Relaxed crystal structures

Ba3Ir4In4 (I-43m), relaxed in r2SCAN:
{"group": "I-43m", "cell": {"a": 8.289}, "sites": [["Ba", "6b", 0, 0.5, 0.5], ["Ir", "8c", 0.1157, 0.1157, 0.1157], ["In", "8c", 0.2999, 0.2999, 0.2999]]}

BaIrIn4 (Pmma), relaxed in r2SCAN:
{"group": "Pmma", "cell": {"a": 8.701, "b": 4.41, "c": 8.017}, "sites": [["Ba", "2e", 0.25, 0, 0.3947], ["Ir", "2e", 0.25, 0, 0.819], ["In", "2a", 0, 0, 0], ["In", "2f", 0.25, 0.5, 0.056], ["In", "4j", 0.0696, 0.5, 0.7045]]}

BaPdIn2 (Cmcm), relaxed in r2SCAN:
{"group": "Cmcm", "cell": {"a": 4.573, "b": 11.873, "c": 8.05}, "sites": [["Ba", "4c", 0, 0.0474, 0.25], ["Pd", "4c", 0, 0.7756, 0.25], ["In", "8f", 0, 0.3317, 0.0576]]}

Ba2Pd12In5 (R-3m), relaxed in r2SCAN:
{"group": "R-3m", "cell": {"a": 9.557, "c": 13.993}, "sites": [["Ba", "6c", 0, 0, 0.3589], ["In", "6c", 0, 0, 0.0983], ["In", "9d", 0.5, 0, 0.5], ["Pd", "18f", 0.2985, 0, 0], ["Pd", "18h", 0.5066, 0.4934, 0.1547]]}

BaRh3In2 (P6/mmm), relaxed in r2SCAN:
{"group": "P6/mmm", "cell": {"a": 5.941, "c": 4.124}, "sites": [["Ba", "1a", 0, 0, 0], ["In", "2c", "1/3", "2/3", 0], ["Rh", "3g", 0.5, 0, 0.5]]}

Ba2Rh9In7 (P6/mmm), relaxed in r2SCAN:
{"group": "P6/mmm", "cell": {"a": 10.105, "c": 4.199}, "sites": [["Ba", "2c", "1/3", "2/3", 0], ["In", "1b", 0, 0, 0.5], ["In", "6j", 0.3282, 0, 0], ["Rh", "6m", 0.1573, 0.3146, 0.5], ["Rh", "3g", 0.5, 0, 0.5]]}

Ba2Rh9In7 (P6mm), no spin, relaxed in r2SCAN:
{"group": "P6mm", "cell": {"a": 10.123, "c": 4.232}, "sites": [["Ba", "2b", "1/3", "2/3", 0], ["In", "1a", 0, 0, 0.7798], ["In", "6d", 0.3318, 0, 0.2845], ["Rh", "6e", 0.1548, 0.3096, 0.7806], ["Rh", "3c", 0.5, 0, 0.7785]]}

BaRh3In2 (P6mm), no spin, relaxed in r2SCAN:
{"group": "P6mm", "cell": {"a": 5.902, "c": 4.196}, "sites": [["Ba", "1a", 0, 0, 0.24], ["In", "2b", "1/3", "2/3", 0.0352], ["Rh", "3c", 0.5, 0, 0.5404]]}

BaRh3In2 (P6/mmm), no spin, relaxed in r2SCAN:
{"group": "P6/mmm", "cell": {"a": 10.244, "c": 4.166}, "sites": [["Ba", "2c", "1/3", "2/3", 0], ["Ba", "1b", 0, 0, 0.5], ["In", "6j", 0.3229, 0, 0], ["Rh", "6m", 0.1814, 0.3628, 0.5], ["Rh", "3g", 0.5, 0, 0.5]]}

Ba3Rh9Zn2In4 (Cmmm), relaxed in r2SCAN:
{"group": "Cmmm", "cell": {"a": 10.209, "b": 17.373, "c": 4.093}, "sites": [["Ba", "4i", 0, 0.3372, 0], ["Ba", "2d", 0, 0, 0.5], ["Zn", "4g", 0.332, 0, 0], ["In", "8p", 0.1655, 0.1587, 0], ["Rh", "8q", 0.2745, 0.0826, 0.5], ["Rh", "4j", 0, 0.1808, 0.5], ["Rh", "2c", 0.5, 0, 0.5], ["Rh", "4f", 0.25, 0.25, 0.5]]}

Ba3Ir7Zn4In4 (Cmmm), relaxed in r2SCAN:
{"group": "Cmmm", "cell": {"a": 10.151, "b": 16.914, "c": 4.274}, "sites": [["Ba", "4i", 0, 0.3371, 0], ["Ba", "2d", 0, 0, 0.5], ["Zn", "4g", 0.3253, 0, 0], ["In", "8p", 0.154, 0.1462, 0], ["Ir", "8q", 0.2824, 0.0893, 0.5], ["Ir", "4j", 0, 0.184, 0.5], ["Ir", "2c", 0.5, 0, 0.5], ["Zn", "4f", 0.25, 0.25, 0.5]]}

Ba2Rh9Zn2In6 (R-3m), no spin, relaxed in r2SCAN:
{"group": "R-3m", "cell": {"a": 9.83, "c": 13.065}, "sites": [["Ba", "6c", 0, 0, 0.3722], ["Zn", "6c", 0, 0, 0.133], ["Rh", "9d", 0.5, 0, 0.5], ["In", "18f", 0.3184, 0, 0], ["Rh", "18h", 0.5129, 0.4871, 0.1617]]}

Ba2Rh9Cd2In6 (R-3m), relaxed in r2SCAN:
{"group": "R-3m", "cell": {"a": 9.953, "c": 12.98}, "sites": [["Ba", "6c", 0, 0, 0.37], ["Cd", "6c", 0, 0, 0.1206], ["Rh", "9d", 0.5, 0, 0.5], ["In", "18f", 0.3206, 0, 0], ["Rh", "18h", 0.5075, 0.4925, 0.1621]]}
